Relaxed structures: P-421c Pd4S(001) on Fm-3m PaN(100)

1 cell of Pd4S(001) on 2 of PaN(100), with [100] along [001]; the film is strained by −3.9% and −3.9% in the plane and +6.4% along its normal. The learned potential PET-MAD placed the film on the substrate, for up to three pairs of terminations. DFT then relaxed up to 6 Å on each side of the interface, with the rest of the substrate held and the rest of the film rigid, and the same atoms of each slab alone.

The interface (10 N, 10 Pa, 20 Pd and 5 S atoms), relaxed in r2SCAN+rVV10:
45
Lattice="3.4898 3.4898 0 -3.4898 3.4898 0 0 0 40.32" pbc="T T F"
N 1.714 1.745 7.371
Pa -0.008 3.482 7.448
Pa 3.482 3.482 7.448
N 1.714 5.235 7.371
N -0.011 3.489 9.738
N 3.479 3.489 9.738
Pa -1.746 5.227 9.83
Pa 1.743 5.227 9.83
Pa 0 0 12.281
N -1.745 1.745 12.281
N 1.745 1.745 12.281
Pa 0 3.49 12.281
Pa 1.739 1.741 14.728
Pa -1.743 1.75 14.732
N -0.001 0.004 14.81
N -0.002 3.486 14.817
N 1.747 1.797 17.049
N 1.71 5.212 17.075
Pa 0.031 3.521 17.313
Pa -0.03 6.937 17.303
Pd -1.446 1.909 19.192
Pd -1.962 4.871 19.159
Pd 0.289 3.709 20.349
Pd -0.281 6.609 20.276
S -0.296 1.691 21.308
Pd -1.646 4.827 22.029
Pd 1.194 5.582 22.263
Pd 0.137 3.13 23.333
Pd 2.852 3.732 23.341
S -0.261 5.172 24.27
Pd 1.182 1.288 25.161
Pd -1.696 2.089 25.166
Pd 2.832 3.126 26.314
Pd 0.139 3.738 26.316
S -0.258 1.686 27.23
Pd -1.69 4.775 28.133
Pd 1.173 5.575 28.133
Pd 0.138 3.098 29.27
Pd 2.832 3.761 29.269
S -0.256 5.176 30.137
Pd 1.202 1.273 31.157
Pd -1.711 2.086 31.166
Pd 2.811 3.085 32.184
Pd 0.171 3.761 32.185
S -0.249 1.675 32.973

The strained slab of P-421c Pd4S(001) alone (20 Pd and 5 S atoms), relaxed in r2SCAN+rVV10:
25
Lattice="3.4898 3.4898 0 -3.4898 3.4898 0 0 0 26.88" pbc="T T F"
Pd 1.132 1.279 6.581
Pd -1.756 2.088 6.583
Pd 2.791 3.048 7.712
Pd 0.072 3.809 7.68
S -0.306 1.687 8.304
Pd -1.813 4.754 9.465
Pd 1.192 5.536 9.474
Pd 0.079 3.099 10.622
Pd 2.79 3.702 10.646
S -0.301 5.143 11.497
Pd 1.136 1.267 12.431
Pd -1.743 2.068 12.437
Pd 2.785 3.105 13.584
Pd 0.092 3.717 13.585
S -0.305 1.665 14.5
Pd -1.736 4.754 15.403
Pd 1.127 5.554 15.402
Pd 0.092 3.077 16.54
Pd 2.786 3.74 16.539
S -0.303 5.155 17.407
Pd 1.155 1.252 18.427
Pd -1.758 2.065 18.435
Pd 2.765 3.064 19.454
Pd 0.124 3.74 19.455
S -0.296 1.654 20.243

The interface (10 N, 10 Pa, 20 Pd and 5 S atoms), relaxed in r2SCAN+rVV10:
45
Lattice="3.4898 3.4898 0 -3.4898 3.4898 0 0 0 40.32" pbc="T T F"
N 1.714 1.745 7.368
Pa -0.008 3.482 7.444
Pa 3.482 3.482 7.444
N 1.714 5.235 7.368
N -0.011 3.489 9.735
N 3.479 3.489 9.735
Pa -1.746 5.227 9.827
Pa 1.743 5.227 9.827
Pa 0 0 12.277
N -1.745 1.745 12.277
N 1.745 1.745 12.277
Pa 0 3.49 12.277
Pa 1.731 1.746 14.724
Pa 1.733 5.232 14.722
N -0.01 3.499 14.845
N 3.473 3.48 14.868
N -1.639 5.215 16.973
N 1.661 5.274 16.984
Pa -0.068 3.472 17.33
Pa -0.008 0.008 17.366
Pd 1.624 4.921 19.107
Pd 0.724 2.448 19.727
S -2.094 3.742 19.801
Pd -0.288 4.549 21.031
Pd 2.847 3.757 21.158
Pd -1.819 2.591 22.119
Pd 0.949 2.084 22.474
S 1.497 4.132 23.196
Pd 0.005 0.063 24.132
Pd -0.616 4.327 24.062
Pd -1.643 1.914 25.28
Pd 1.049 2.528 25.283
S -2.038 3.965 26.195
Pd 2.89 3.567 27.106
Pd 0.011 4.367 27.112
Pd -1.61 2.546 28.189
Pd 1.101 1.782 28.519
S 1.502 3.973 28.997
Pd -0.19 6.602 29.986
Pd -0.365 3.852 30.187
Pd 1.004 1.61 31.382
Pd -1.709 1.831 31.406
Pd 2.834 2.936 32.684
S -2.003 3.526 32.929
Pd 0.21 3.774 32.881

The strained slab of P-421c Pd4S(001) alone (20 Pd and 5 S atoms), relaxed in r2SCAN+rVV10:
25
Lattice="3.4898 3.4898 0 -3.4898 3.4898 0 0 0 26.88" pbc="T T F"
Pd 1.4 2.908 6.485
Pd -1.187 2.088 6.965
S -1.806 4.267 7.056
Pd 3.359 3.506 8.21
Pd 0.137 4.312 8.372
Pd 1.32 1.963 9.346
Pd -1.409 2.484 9.695
S 1.449 3.942 10.41
Pd 0.071 0.215 11.264
Pd -0.547 4.499 11.371
Pd -1.603 2.016 12.494
Pd 1.089 2.631 12.497
S -1.997 4.067 13.409
Pd 2.93 3.669 14.32
Pd 0.052 4.47 14.326
Pd -1.57 2.648 15.404
Pd 1.142 1.884 15.734
S 1.542 4.075 16.212
Pd -0.15 6.705 17.2
Pd -0.324 3.955 17.402
Pd 1.045 1.712 18.596
Pd -1.669 1.933 18.62
Pd 2.874 3.038 19.898
S -1.963 3.629 20.143
Pd 0.251 3.876 20.096

The interface (10 N, 10 Pa, 20 Pd and 5 S atoms), relaxed in r2SCAN+rVV10:
45
Lattice="3.4898 3.4898 0 -3.4898 3.4898 0 0 0 40.32" pbc="T T F"
N 1.714 1.745 7.319
N 1.714 5.235 7.319
Pa -0.008 3.482 7.396
Pa 3.482 3.482 7.396
N -0.011 3.489 9.687
N 3.479 3.489 9.687
Pa -1.746 5.227 9.779
Pa 1.743 5.227 9.779
Pa 0 0 12.229
N -1.745 1.745 12.229
N 1.745 1.745 12.229
Pa 0 3.49 12.229
Pa -1.745 1.75 14.677
Pa 1.744 1.747 14.673
N 0.005 3.498 14.828
N 0.003 6.972 14.844
N -1.756 1.807 16.907
N 1.691 1.762 16.883
Pa 0.006 6.969 17.326
Pa 0.024 3.48 17.351
Pd -1.163 4.932 19.418
S -0.063 1.603 19.457
Pd 1.366 4.14 19.87
Pd -3.149 3.239 20.883
Pd -0.456 2.878 21.325
S 0.108 4.917 22.217
Pd 1.45 1.567 22.942
Pd 2.151 4.285 22.996
Pd -0.323 3.293 24.194
Pd 0.48 6.158 24.182
S 0.056 1.244 25.088
Pd 1.494 4.336 25.999
Pd -1.385 5.137 26.004
Pd -0.346 2.684 27.152
Pd -3.039 3.296 27.153
S 0.064 4.731 28.085
Pd 1.506 1.64 28.948
Pd 2.111 4.345 28.956
Pd -0.325 3.263 30.092
Pd 0.454 6.213 30.088
S 0.061 1.245 31.213
Pd 1.426 4.345 31.918
Pd -1.301 5.136 31.917
Pd -0.347 2.703 32.946
Pd -3.02 3.289 32.952

The strained slab of P-421c Pd4S(001) alone (20 Pd and 5 S atoms), relaxed in r2SCAN+rVV10:
25
Lattice="3.4898 3.4898 0 -3.4898 3.4898 0 0 0 26.88" pbc="T T F"
S -0.009 1.287 6.638
Pd 1.38 4.344 7.421
Pd -1.389 5.143 7.411
Pd -0.421 2.675 8.48
Pd -3.091 3.331 8.456
S 0.01 4.753 9.386
Pd 1.448 1.65 10.325
Pd 2.053 4.33 10.336
Pd -0.396 3.301 11.469
Pd 0.41 6.172 11.47
S 0.012 1.247 12.379
Pd 1.449 4.339 13.29
Pd -1.429 5.139 13.296
Pd -0.39 2.687 14.444
Pd -3.084 3.299 14.445
S 0.019 4.734 15.377
Pd 1.462 1.643 16.239
Pd 2.066 4.348 16.248
Pd -0.37 3.266 17.383
Pd 0.409 6.216 17.38
S 0.017 1.247 18.504
Pd 1.381 4.347 19.21
Pd -1.346 5.139 19.209
Pd -0.391 2.705 20.238
Pd -3.065 3.292 20.243
